Relaxed structures from a DFT study of these cases:
- the reaction N-H* + Hf(NMe2)4 → N-Hf(NMe2)3* + HNMe2 (Hf(NMe2)4 = tetrakis(dimethylamido)hafnium) at a full inhibitor layer of acetic acid (bound by AcOH + NH2* → C2H3O2* + NH3; 4.3 per nm²) on amorphous Si3N4 with 4.3 NH2 and 4.3 NH per nm²
- the reaction [C2H3O2]* + Hf(NMe2)4 → NMe2* + [C2H3O2]Hf(NMe2)3 (Hf(NMe2)4 = tetrakis(dimethylamido)hafnium) at a full inhibitor layer of acetic acid (bound by AcOH + NH2* → C2H3O2* + NH3; 4.3 per nm²) on amorphous Si3N4 with 4.3 NH2 and 4.3 NH per nm²
- tetrakis(dimethylamido)hafnium adsorbed on a full inhibitor layer of acetic acid (bound by AcOH + NH2* → C2H3O2* + NH3; 4.3 per nm²) on amorphous Si3N4 with 4.3 NH2 and 4.3 NH per nm²
- the reaction N-H* + Hf(NMe2)4 → N-Hf(NMe2)3* + HNMe2 (Hf(NMe2)4 = tetrakis(dimethylamido)hafnium) at a full inhibitor layer of acetic acid (bound by AcOH + NH2* → C2H3O2* + NH3; 4.3 per nm²), less one molecule per cell, on amorphous Si3N4 with 4.3 NH2 and 4.3 NH per nm²
- the reaction [C2H3O2]* + Hf(NMe2)4 → NMe2* + [C2H3O2]Hf(NMe2)3 (Hf(NMe2)4 = tetrakis(dimethylamido)hafnium) at a full inhibitor layer of acetic acid (bound by AcOH + NH2* → C2H3O2* + NH3; 4.3 per nm²), less one molecule per cell, on amorphous Si3N4 with 4.3 NH2 and 4.3 NH per nm²
- tetrakis(dimethylamido)hafnium adsorbed on a full inhibitor layer of acetic acid (bound by AcOH + NH2* → C2H3O2* + NH3; 4.3 per nm²), less one molecule per cell, on amorphous Si3N4 with 4.3 NH2 and 4.3 NH per nm²

They can include metastable forms and reference structures, such as a clean host or a free molecule. Learned potentials proposed many of the starting structures, and made any amorphous part.

A slab (C16H56HfN46O8Si31), relaxed in r2SCAN+rVV10 with the first 39 atoms held:
158
Lattice="10.7284 0 0 0.5929 10.8538 0 0 0 30" pbc="T T F"
H 2.188 4.547 6
H 5.754 2.33 6.18
H 10.494 4.261 6.169
H 3.997 7.335 6.398
H 6.981 8.052 6.418
H 3.483 2.948 6.589
H 6.258 10.457 6.727
H 5.228 4.859 6.786
Si 1.007 4.577 6.898
H 1.956 8.568 7.009
H 10.335 1.802 7.178
N 3.734 6.919 7.282
Si 5.192 1.868 7.478
N 3.711 2.662 7.536
N 8.811 6.255 7.483
H 2.967 10.382 7.474
N 5.474 0.144 7.553
H 8.732 0.884 7.606
H 11.187 8.916 7.608
N 0.959 6.191 7.706
Si 7.428 7.49 7.714
N 8.138 0.096 7.828
Si 4.791 5.75 7.882
Si 2.231 7.385 7.867
N 10.335 8.554 8.019
N 1.193 3.546 8.275
Si 10.277 6.88 8.401
N 3.258 10.443 8.433
Si 10.619 2.415 8.501
N 6.178 6.616 8.522
Si 6.697 0.455 8.707
N 6.376 2.136 8.839
Si 2.889 3.427 8.774
Si 9.291 9.658 8.783
Si 8.696 4.95 8.914
N 7.897 8.588 8.904
N 9.094 3.269 8.985
N 3.942 4.813 9.137
N 2.371 7.853 9.543
Si 2.259 0.795 9.614
N 0.541 1.144 9.57
Si 3.477 9.261 9.638
Si 7.489 3.034 9.84
N 9.803 5.96 9.784
N 7.271 4.742 9.884
N 3.086 2.262 9.985
N 4.976 8.648 10.031
Si 6.635 8.92 10.034
Si 6.422 6.199 10.216
N 7.11 10.529 10.339
N 9.649 10.525 10.31
Si 3.935 5.09 10.828
N 3.402 10.56 10.814
Si 10.521 0.27 10.905
Si 1.965 7.071 11.108
N 7.03 7.594 11.092
N 5.008 6.291 11.234
N 2.308 5.343 11.279
Si 10.034 5.747 11.447
N 7.749 2.468 11.473
Si 8.433 10.312 11.503
Si 3.674 2.453 11.595
N 4.663 3.798 11.642
Si 4.707 7.941 11.64
N 0.952 9.687 11.631
N 10.529 4.104 11.802
N 11.109 7.054 11.752
N 4.744 1.251 12.146
N 3.035 7.996 12.147
N 10.477 1.37 12.281
Si 9.405 2.789 12.314
Si 1.445 4.232 12.311
Si 4.371 10.706 12.259
Si 10.636 8.563 12.445
N 8.961 8.843 12.351
Si 6.435 1.697 12.488
N 2.231 2.7 12.542
N 8.702 5.993 12.482
Si 7.941 7.486 12.504
H 4.877 4.111 12.588
N 5.264 9.281 12.619
Si 2.135 9.358 12.848
N 7.386 0.354 12.88
Si 1.289 1.4 13.171
H 8.626 5.309 13.237
N 2.925 10.843 13.321
H 5.546 9.155 13.582
H 7.852 10.667 13.724
O 6.223 2.638 13.884
N 8.965 3.325 13.873
O 1.317 4.903 13.865
O 6.995 7.535 13.901
N 0.868 8.792 13.888
H 8.136 2.991 14.336
O 3.518 5.066 14.296
H 9.717 3.462 14.536
H 0.94 8.082 14.603
O 0.848 1.961 14.68
C 2.364 5.165 14.658
O 5.271 0.927 15.005
C 5.646 2.077 14.984
C 7.589 7.463 15.119
O 8.787 7.416 15.249
H 9.646 10.348 15.398
H 8.309 1.08 15.67
H 5.29 4.01 15.807
C 0.597 1.556 15.91
H 1.304 10.318 15.94
H 2.276 0.261 16.035
C 1.937 5.55 16.041
H 1.037 6.165 16.023
H 5.792 6.745 16.009
H 7.975 10.457 15.987
C 8.384 0.063 16.069
C 5.604 3.019 16.135
C 6.581 7.468 16.225
H 6.115 8.457 16.273
C 1.245 0.309 16.389
H 8.099 4.961 16.502
O 10.582 2.258 16.587
H 6.618 3.091 16.554
H 9.762 4.369 16.596
H 1.673 4.632 16.576
H 2.748 6.044 16.569
H 4.944 2.632 16.909
C 8.906 4.669 17.196
H 7.063 7.248 17.174
N 8.854 0.081 17.432
H 10.305 8.995 17.355
H 1.17 0.259 17.473
H 9.182 5.587 17.744
H 8.645 9.041 17.95
C 9.599 9.595 17.953
N 8.482 3.616 18.096
H 6.575 4.523 18.335
Hf 9.348 1.759 18.529
H 2.317 2.393 18.621
H 1.014 3.6 18.622
C 7.414 4.136 18.939
H 9.958 9.621 18.986
H 6.819 0.079 19.189
C 1.45 2.775 19.194
N 0.464 1.752 19.446
H 7.026 3.364 19.603
H 7.763 4.978 19.559
H 1.835 0.19 19.889
H 1.849 3.198 20.129
C 7.045 0.448 20.192
N 8.27 1.215 20.189
C 0.97 0.721 20.323
H 6.186 1.051 20.534
H 0.785 10.837 20.533
H 7.702 10.435 20.871
H 1.305 1.136 21.287
C 8.571 1.704 21.518
H 9.506 2.27 21.516
H 7.776 2.364 21.901
H 8.675 0.878 22.24

A slab (C8H32N42O8Si31), relaxed in r2SCAN+rVV10 with the first 39 atoms held:
121
Lattice="10.7284 0 0 0.5929 10.8538 0 0 0 25" pbc="T T F"
H 2.188 4.547 6
H 5.754 2.33 6.18
H 10.494 4.261 6.169
H 3.997 7.335 6.398
H 6.981 8.052 6.418
H 3.483 2.948 6.589
H 6.258 10.457 6.727
H 5.228 4.859 6.786
Si 1.007 4.577 6.898
H 1.956 8.568 7.009
H 10.335 1.802 7.179
N 3.734 6.919 7.282
Si 5.192 1.868 7.478
N 3.711 2.662 7.536
N 8.811 6.255 7.483
H 2.967 10.382 7.474
N 5.474 0.144 7.553
H 8.732 0.884 7.606
H 11.187 8.916 7.608
N 0.959 6.191 7.706
Si 7.428 7.49 7.714
N 8.138 0.096 7.828
Si 4.791 5.75 7.882
Si 2.231 7.385 7.867
N 10.335 8.554 8.019
N 1.193 3.546 8.275
Si 10.277 6.88 8.401
N 3.258 10.443 8.433
Si 10.619 2.415 8.501
N 6.178 6.616 8.522
Si 6.697 0.455 8.707
N 6.376 2.136 8.839
Si 2.889 3.427 8.774
Si 9.291 9.658 8.783
Si 8.696 4.95 8.914
N 7.897 8.588 8.904
N 9.094 3.269 8.985
N 3.942 4.813 9.137
N 2.371 7.853 9.543
Si 2.259 0.797 9.617
N 0.539 1.146 9.574
Si 3.477 9.263 9.639
Si 7.493 3.032 9.835
N 9.802 5.959 9.78
N 7.271 4.74 9.886
N 3.088 2.263 9.99
N 4.976 8.648 10.031
Si 6.635 8.919 10.033
Si 6.42 6.199 10.214
N 7.107 10.53 10.342
N 9.649 10.522 10.314
Si 3.934 5.087 10.829
N 3.404 10.563 10.815
Si 10.522 0.271 10.912
Si 1.965 7.068 11.106
N 7.032 7.592 11.084
N 5.008 6.289 11.233
N 2.307 5.339 11.282
Si 10.034 5.747 11.44
N 7.759 2.459 11.462
Si 8.432 10.316 11.505
Si 3.664 2.45 11.609
N 4.658 3.793 11.643
Si 4.703 7.941 11.638
N 0.948 9.688 11.638
N 11.106 7.053 11.735
N 10.525 4.104 11.783
N 3.033 7.995 12.144
N 4.738 1.252 12.184
N 10.47 1.368 12.289
Si 9.414 2.792 12.296
Si 1.439 4.225 12.311
Si 4.359 10.704 12.268
Si 10.635 8.555 12.441
N 8.955 8.845 12.364
Si 6.44 1.711 12.484
N 2.219 2.693 12.549
N 8.711 6.002 12.482
Si 7.934 7.486 12.5
H 4.893 4.104 12.584
N 5.264 9.281 12.619
N 7.395 0.369 12.889
Si 2.13 9.352 12.856
Si 1.274 1.402 13.218
H 8.577 5.291 13.2
N 2.919 10.835 13.328
H 5.505 9.138 13.591
H 7.78 10.661 13.703
O 6.253 2.712 13.837
N 9.008 3.347 13.862
O 1.263 4.888 13.859
O 6.954 7.502 13.871
N 0.869 8.754 13.88
O 3.447 5.077 14.337
H 8.292 2.931 14.431
H 9.758 3.729 14.423
H 9.375 0.488 14.647
H 0.957 8.034 14.582
O 0.921 1.92 14.747
C 2.286 5.126 14.691
C 5.798 2.179 15
O 5.601 0.993 15.138
C 7.471 7.357 15.114
O 8.659 7.299 15.319
C 9.884 0.514 15.614
H 11.114 10.482 15.635
C 10.709 1.752 15.709
H 4.893 3.963 15.689
H 5.607 6.618 15.84
C 5.608 3.221 16.052
C 1.821 5.419 16.079
H 0.986 6.12 16.068
H 6.554 3.741 16.224
C 6.396 7.305 16.154
H 5.946 8.297 16.244
H 9.162 0.487 16.426
H 1.427 4.488 16.501
O 10.6 2.591 16.568
H 2.639 5.794 16.689
H 5.26 2.763 16.973
H 6.814 7.013 17.113

A slab (C8H32N42O8Si31), relaxed in r2SCAN+rVV10 with the first 39 atoms held:
121
Lattice="10.7284 0 0 0.5929 10.8538 0 0 0 25" pbc="T T F"
H 2.188 4.547 6
H 5.754 2.33 6.18
H 10.494 4.261 6.169
H 3.997 7.335 6.398
H 6.981 8.052 6.418
H 3.483 2.948 6.589
H 6.258 10.457 6.727
H 5.228 4.859 6.786
Si 1.007 4.577 6.898
H 1.956 8.568 7.009
H 10.335 1.802 7.179
N 3.734 6.919 7.282
Si 5.192 1.868 7.478
N 3.711 2.662 7.536
N 8.811 6.255 7.483
H 2.967 10.382 7.474
N 5.474 0.144 7.553
H 8.732 0.884 7.606
H 11.187 8.916 7.608
N 0.959 6.191 7.706
Si 7.428 7.49 7.714
N 8.138 0.096 7.828
Si 4.791 5.75 7.882
Si 2.231 7.385 7.867
N 10.335 8.554 8.019
N 1.193 3.546 8.275
Si 10.277 6.88 8.401
N 3.258 10.443 8.433
Si 10.619 2.415 8.501
N 6.178 6.616 8.522
Si 6.697 0.455 8.707
N 6.376 2.136 8.839
Si 2.889 3.427 8.774
Si 9.291 9.658 8.783
Si 8.696 4.95 8.914
N 7.897 8.588 8.904
N 9.094 3.269 8.985
N 3.942 4.813 9.137
N 2.371 7.853 9.543
Si 2.26 0.796 9.615
N 0.54 1.139 9.56
Si 3.482 9.261 9.636
Si 7.492 3.034 9.837
N 9.797 5.962 9.788
N 7.27 4.742 9.882
N 3.08 2.264 9.996
N 4.978 8.636 10.03
Si 6.638 8.916 10.037
Si 6.423 6.198 10.213
N 7.101 10.53 10.341
N 9.638 10.518 10.315
Si 3.934 5.09 10.83
N 3.415 10.562 10.812
Si 10.522 0.259 10.89
Si 1.963 7.068 11.1
N 7.06 7.582 11.078
N 5.013 6.291 11.242
N 2.304 5.34 11.279
Si 10.041 5.741 11.447
N 7.753 2.479 11.466
Si 8.42 10.327 11.513
Si 3.664 2.452 11.614
N 4.656 3.795 11.638
Si 4.689 7.939 11.64
N 0.967 9.668 11.585
N 11.109 7.061 11.737
N 10.522 4.099 11.803
N 3.024 7.992 12.145
N 4.735 1.26 12.202
N 10.478 1.352 12.266
Si 9.399 2.758 12.33
Si 1.436 4.23 12.32
Si 4.37 10.705 12.263
Si 10.634 8.568 12.424
N 8.958 8.86 12.385
Si 6.444 1.736 12.507
N 8.72 6.001 12.507
Si 7.944 7.491 12.501
N 2.22 2.697 12.566
H 4.896 4.101 12.578
N 5.259 9.276 12.61
Si 2.129 9.358 12.839
N 7.352 0.36 12.878
Si 1.266 1.39 13.185
N 2.917 10.832 13.322
H 8.799 5.533 13.405
H 5.63 9.165 13.543
O 6.216 2.784 13.812
H 7.922 10.753 13.773
N 8.944 3.025 13.94
O 1.317 4.923 13.861
O 7.003 7.575 13.893
N 0.885 8.702 13.881
H 8.191 3.655 14.16
O 3.515 5.136 14.255
C 2.361 5.31 14.602
O 0.707 1.779 14.696
H 9.638 2.991 14.672
H 0.58 9.233 14.685
C 5.964 2.275 15.04
C 6.974 6.783 14.988
H 3.245 2.593 15.113
O 5.8 1.091 15.23
O 7.78 5.908 15.198
H 4.903 6.806 15.361
H 1.475 6.925 15.595
C 1.274 2.295 15.817
H 5.201 4.103 15.796
H 2.996 1.031 15.857
C 2.747 2.089 15.945
C 1.937 5.972 15.869
C 5.819 7.119 15.873
H 5.763 8.196 16.038
C 5.922 3.335 16.088
H 6.895 3.826 16.149
H 1.183 5.366 16.372
H 2.793 6.14 16.518
O 0.577 2.866 16.612
H 5.905 6.591 16.819
H 3.098 2.492 16.89
H 5.661 2.899 17.048

A slab (C16H56HfN46O8Si31), relaxed in r2SCAN+rVV10 with the first 39 atoms held:
158
Lattice="10.7284 0 0 0.5929 10.8538 0 0 0 30" pbc="T T F"
H 2.188 4.547 6
H 5.754 2.33 6.18
H 10.494 4.261 6.169
H 3.997 7.335 6.398
H 6.981 8.052 6.417
H 3.483 2.948 6.589
H 6.258 10.457 6.727
H 5.228 4.859 6.786
Si 1.007 4.577 6.898
H 1.956 8.568 7.009
H 10.335 1.802 7.178
N 3.734 6.919 7.282
Si 5.192 1.868 7.478
N 3.711 2.662 7.536
N 8.811 6.255 7.483
H 2.967 10.382 7.474
N 5.474 0.144 7.553
H 8.732 0.884 7.606
H 11.187 8.916 7.608
N 0.959 6.191 7.706
Si 7.428 7.49 7.714
N 8.138 0.096 7.828
Si 4.791 5.75 7.882
Si 2.231 7.385 7.867
N 10.335 8.554 8.019
N 1.193 3.546 8.275
Si 10.277 6.88 8.401
N 3.258 10.443 8.433
Si 10.619 2.415 8.501
N 6.178 6.616 8.522
Si 6.697 0.455 8.707
N 6.376 2.136 8.839
Si 2.889 3.427 8.774
Si 9.291 9.658 8.783
Si 8.696 4.95 8.914
N 7.897 8.588 8.904
N 9.094 3.269 8.985
N 3.942 4.813 9.137
N 2.371 7.853 9.543
Si 2.247 0.794 9.61
N 0.528 1.133 9.566
Si 3.469 9.263 9.639
Si 7.491 3.033 9.838
N 9.816 5.954 9.79
N 7.272 4.741 9.889
N 3.07 2.261 9.987
N 4.966 8.649 10.045
Si 6.627 8.914 10.025
Si 6.419 6.199 10.21
N 7.103 10.523 10.337
N 9.643 10.499 10.324
Si 3.936 5.097 10.828
N 3.388 10.562 10.809
Si 10.525 0.243 10.909
Si 1.952 7.089 11.121
N 7.061 7.583 11.054
N 5.011 6.299 11.243
N 2.304 5.355 11.264
N 7.754 2.464 11.47
Si 10.058 5.749 11.458
Si 8.424 10.293 11.507
Si 3.674 2.451 11.589
N 4.678 3.786 11.605
N 0.948 9.666 11.644
Si 4.67 7.945 11.651
N 10.547 4.109 11.838
N 11.107 7.067 11.791
N 4.732 1.241 12.151
N 3.013 8.003 12.175
N 10.478 1.36 12.273
Si 9.409 2.771 12.328
Si 1.467 4.246 12.319
Si 4.347 10.698 12.25
N 8.941 8.834 12.419
Si 6.429 1.696 12.464
H 4.915 4.1 12.545
N 8.734 6.003 12.495
Si 7.923 7.464 12.479
Si 10.642 8.572 12.533
N 2.238 2.702 12.557
N 5.261 9.279 12.623
N 7.362 0.345 12.882
Si 2.087 9.353 12.925
Si 1.276 1.404 13.173
H 8.51 5.299 13.188
N 2.913 10.849 13.316
H 5.486 9.153 13.603
H 7.644 10.6 13.634
O 6.197 2.661 13.839
N 8.929 3.127 13.91
O 1.479 4.917 13.886
O 6.954 7.501 13.865
O 3.719 5.119 13.973
N 0.843 8.809 14.006
H 8.008 3.463 14.135
C 2.629 5.223 14.505
O 6.877 5.329 14.46
H 9.602 3.288 14.645
H 9.7 10.676 14.625
O 0.719 1.811 14.694
C 6.596 6.481 14.672
H 9.843 6.853 14.831
C 5.769 2.11 14.985
O 5.429 0.947 15.072
H 3.17 2.795 15.058
H 8.482 8.722 15.102
H 3.502 10.442 15.437
H 4.826 7.274 15.515
H 7.493 10.134 15.549
N 9.611 10.429 15.612
C 1.179 2.542 15.734
H 10.17 5.419 15.79
C 9.78 6.444 15.841
H 2.41 6.809 15.845
C 8.414 9.58 15.763
H 8.04 1.423 15.877
H 5.197 3.949 15.865
C 2.461 5.714 15.894
C 5.815 6.955 15.851
C 2.646 2.492 15.967
C 5.785 3.07 16.13
H 8.719 6.369 16.127
H 4.698 9.349 16.111
H 2.954 1.467 16.168
Hf 0.661 8.989 16.22
H 6.805 3.424 16.289
H 6.305 7.811 16.315
C 3.752 9.865 16.324
C 8.814 0.827 16.361
H 9.723 1.413 16.395
O 0.392 3.149 16.42
H 1.558 5.339 16.36
H 3.342 5.46 16.479
H 5.702 6.149 16.572
N 2.689 8.957 16.681
H 2.911 3.132 16.801
N 10.512 7.256 16.794
H 8.363 9.23 16.795
H 5.407 2.583 17.024
H 3.985 10.559 17.151
H 8.506 0.585 17.375
H 3.997 7.726 17.8
C 3.043 8.264 17.908
H 1.433 0.258 17.958
H 10.985 5.626 18.057
C 10.505 6.615 18.092
N 11.063 9.869 18.11
H 2.287 7.53 18.189
H 9.474 6.448 18.442
C 0.566 0.098 18.604
H 10.743 1.053 18.657
H 9.293 8.883 18.682
H 3.158 8.965 18.748
H 11.013 7.228 18.835
C 9.966 9.669 19.027
H 9.365 10.582 19.189
H 1.534 10.752 19.621
H 10.33 9.376 20.027

A slab (C14H49HfN45O8Si31), relaxed in r2SCAN+rVV10 with the first 39 atoms held:
148
Lattice="10.7284 0 0 0.5929 10.8538 0 0 0 30" pbc="T T F"
H 2.188 4.547 6
H 5.754 2.33 6.18
H 10.494 4.261 6.169
H 3.997 7.335 6.398
H 6.981 8.052 6.417
H 3.483 2.948 6.589
H 6.258 10.457 6.727
H 5.228 4.859 6.786
Si 1.007 4.577 6.898
H 1.956 8.568 7.009
H 10.335 1.802 7.178
N 3.734 6.919 7.282
Si 5.192 1.868 7.478
N 3.711 2.662 7.536
N 8.811 6.255 7.483
H 2.967 10.382 7.474
N 5.474 0.144 7.553
H 8.732 0.884 7.606
H 11.187 8.916 7.608
N 0.959 6.191 7.706
Si 7.428 7.49 7.714
N 8.138 0.096 7.828
Si 4.791 5.75 7.882
Si 2.231 7.385 7.867
N 10.335 8.554 8.019
N 1.193 3.546 8.275
Si 10.277 6.88 8.401
N 3.258 10.443 8.433
Si 10.619 2.415 8.501
N 6.178 6.616 8.522
Si 6.697 0.455 8.707
N 6.376 2.136 8.839
Si 2.889 3.427 8.774
Si 9.291 9.658 8.783
Si 8.696 4.95 8.914
N 7.897 8.588 8.904
N 9.094 3.269 8.985
N 3.942 4.813 9.137
N 2.371 7.853 9.543
Si 2.257 0.795 9.614
N 0.538 1.141 9.563
Si 3.473 9.263 9.638
Si 7.488 3.034 9.839
N 9.805 5.959 9.788
N 7.274 4.744 9.891
N 3.082 2.262 9.989
N 4.971 8.642 10.025
Si 6.629 8.919 10.03
Si 6.421 6.202 10.215
N 7.105 10.528 10.335
N 9.646 10.516 10.309
Si 3.94 5.086 10.83
N 3.399 10.562 10.815
Si 10.521 0.262 10.896
Si 1.967 7.073 11.106
N 7.038 7.594 11.085
N 5.009 6.293 11.238
N 2.31 5.343 11.27
N 7.745 2.463 11.468
Si 10.045 5.753 11.456
Si 8.432 10.304 11.497
Si 3.671 2.451 11.601
N 4.677 3.786 11.626
Si 4.693 7.944 11.637
N 0.957 9.68 11.613
N 10.541 4.11 11.814
N 0.389 7.06 11.754
N 4.728 1.246 12.177
N 3.025 8.002 12.153
N 10.464 1.367 12.263
Si 9.402 2.788 12.311
Si 1.456 4.235 12.314
Si 4.347 10.702 12.268
N 8.966 8.842 12.369
Si 6.429 1.688 12.475
N 8.739 6.02 12.518
Si 7.942 7.487 12.503
Si 10.647 8.567 12.456
N 2.227 2.692 12.551
H 4.917 4.105 12.564
N 5.244 9.282 12.616
N 7.363 0.337 12.868
Si 2.106 9.354 12.874
Si 1.258 1.399 13.177
H 8.541 5.285 13.199
N 2.905 10.84 13.333
H 5.707 9.213 13.51
H 7.8 10.648 13.705
O 6.246 2.624 13.874
N 8.949 3.319 13.86
O 1.416 4.881 13.891
O 7.053 7.667 13.92
N 0.854 8.762 13.93
O 3.646 5.084 14.051
H 8.03 3.149 14.229
O 6.573 5.527 14.425
H 9.655 3.347 14.583
C 2.547 5.138 14.566
C 6.424 6.702 14.634
O 0.685 1.827 14.674
H 8.948 0.275 14.855
C 5.852 2.047 15.03
H 10.312 5.931 15.022
O 5.511 0.886 15.102
H 3.17 2.809 15.202
H 4.588 7.577 15.196
H 3.043 1.16 15.734
H 8.667 5.825 15.653
C 5.529 7.291 15.679
C 1.218 2.284 15.826
C 8.843 0.459 15.927
H 5.4 3.919 15.919
C 9.713 6.005 15.932
C 2.7 2.169 15.954
C 2.342 5.495 15.997
Hf 11.14 8.763 15.961
H 2.769 10.178 15.978
H 9.071 1.52 16.085
H 2.275 6.589 16.076
H 5.974 8.186 16.112
H 7.793 0.287 16.213
C 5.923 2.998 16.179
H 6.968 3.279 16.342
H 1.439 5.057 16.412
H 5.307 6.552 16.444
H 3.216 5.189 16.569
H 10.011 5.18 16.598
N 9.88 7.297 16.569
O 0.491 2.774 16.654
N 10.34 10.474 16.685
H 3.011 2.476 16.949
H 4.021 9.349 16.891
C 2.977 9.687 16.937
H 5.525 2.532 17.075
N 2.049 8.595 17.154
H 7.975 7.288 17.493
C 9.04 7.416 17.743
H 2.909 10.453 17.726
C 9.799 0.014 18.079
H 10.131 1.055 18.184
H 9.156 8.394 18.214
H 3.324 7.392 18.335
C 2.326 7.858 18.362
H 9.287 6.647 18.49
H 1.588 7.067 18.502
H 11.082 10.229 18.637
H 9.402 10.789 18.559
H 2.303 8.508 19.25

A slab (C8H32N42O8Si31), relaxed in r2SCAN+rVV10 with the first 39 atoms held:
121
Lattice="10.7284 0 0 0.5929 10.8538 0 0 0 25" pbc="T T F"
H 2.188 4.547 6
H 5.754 2.33 6.18
H 10.494 4.261 6.169
H 3.997 7.335 6.398
H 6.981 8.052 6.418
H 3.483 2.948 6.589
H 6.258 10.457 6.727
H 5.228 4.859 6.786
Si 1.007 4.577 6.898
H 1.956 8.568 7.009
H 10.335 1.802 7.179
N 3.734 6.919 7.282
Si 5.192 1.868 7.478
N 3.711 2.662 7.536
N 8.811 6.255 7.483
H 2.967 10.382 7.474
N 5.474 0.144 7.553
H 8.732 0.884 7.606
H 11.187 8.916 7.608
N 0.959 6.191 7.706
Si 7.428 7.49 7.714
N 8.138 0.096 7.828
Si 4.791 5.75 7.882
Si 2.231 7.385 7.867
N 10.335 8.554 8.019
N 1.193 3.546 8.275
Si 10.277 6.88 8.401
N 3.258 10.443 8.433
Si 10.619 2.415 8.501
N 6.178 6.616 8.522
Si 6.697 0.455 8.707
N 6.376 2.136 8.839
Si 2.889 3.427 8.774
Si 9.291 9.658 8.783
Si 8.696 4.95 8.914
N 7.897 8.588 8.904
N 9.094 3.269 8.985
N 3.942 4.813 9.137
N 2.371 7.853 9.543
Si 2.262 0.797 9.618
N 0.541 1.147 9.575
Si 3.48 9.263 9.636
Si 7.496 3.03 9.835
N 9.799 5.957 9.785
N 7.271 4.739 9.884
N 3.09 2.261 9.988
N 4.977 8.642 10.028
Si 6.637 8.918 10.034
Si 6.419 6.194 10.212
N 7.105 10.528 10.342
N 9.648 10.525 10.317
Si 3.929 5.088 10.83
N 3.411 10.56 10.812
Si 10.526 0.272 10.912
Si 1.962 7.065 11.104
N 7.049 7.582 11.072
N 5.008 6.29 11.238
N 2.296 5.335 11.276
Si 10.029 5.745 11.446
N 7.767 2.458 11.451
Si 8.427 10.341 11.509
Si 3.664 2.451 11.61
N 4.658 3.795 11.636
Si 4.692 7.94 11.635
N 0.954 9.683 11.624
N 11.102 7.054 11.736
N 10.502 4.114 11.841
N 3.029 7.991 12.145
N 4.742 1.257 12.189
N 10.487 1.351 12.301
Si 9.428 2.764 12.337
Si 1.435 4.23 12.333
Si 4.37 10.704 12.266
Si 10.633 8.563 12.426
N 8.949 8.863 12.375
Si 6.445 1.743 12.491
N 2.218 2.699 12.545
N 8.705 6.015 12.494
Si 7.928 7.502 12.494
H 4.895 4.102 12.577
N 5.273 9.274 12.609
Si 2.132 9.355 12.849
N 7.395 0.392 12.896
Si 1.293 1.402 13.238
N 2.932 10.825 13.322
H 8.735 5.557 13.396
H 5.546 9.141 13.574
H 7.779 10.684 13.71
O 6.237 2.778 13.811
O 1.312 4.914 13.873
O 6.996 7.549 13.897
N 0.865 8.758 13.873
N 9.103 3.013 13.99
O 3.509 5.126 14.265
H 8.57 2.288 14.446
H 8.819 3.907 14.363
H 0.985 8.025 14.558
H 9.662 0.333 14.737
C 2.361 5.136 14.67
O 1.038 1.895 14.786
C 5.85 2.255 15
C 6.986 6.735 14.977
O 5.717 1.062 15.166
O 7.804 5.864 15.167
H 4.917 6.755 15.374
C 10.021 0.527 15.748
H 4.938 4.041 15.676
C 0.172 1.737 15.811
C 5.841 7.045 15.884
C 5.651 3.3 16.044
H 11.209 10.51 16.032
C 1.953 5.363 16.088
H 1.151 6.101 16.143
H 5.796 8.115 16.088
H 6.595 3.824 16.213
H 9.194 0.638 16.448
H 1.527 4.426 16.466
O 0.202 2.506 16.735
H 2.802 5.668 16.694
H 5.934 6.483 16.81
H 5.298 2.841 16.963
